Relaxed crystal structures

Cr2Sb2O11 (R32), relaxed in r2SCAN+U:
{"group": "R32", "cell": {"a": 5.132, "c": 27.502}, "sites": [["Cr", "6c", 0, 0, 0.3974], ["Sb", "6c", 0, 0, 0.1304], ["O", "6c", 0, 0, 0.3407], ["O", "9e", 0.638, 0, 0.5], ["O", "18f", 0.2688, 0.9393, 0.0832]]}

Cr2Nb2O11 (R-3m), relaxed in r2SCAN+U:
{"group": "R-3m", "cell": {"a": 5.532, "c": 25.033}, "sites": [["Cr", "6c", 0, 0, 0.3866], ["Nb", "6c", 0, 0, 0.1256], ["O", "6c", 0, 0, 0.3241], ["O", "9d", 0.5, 0, 0.5], ["O", "18h", 0.1641, 0.8359, 0.5913]]}
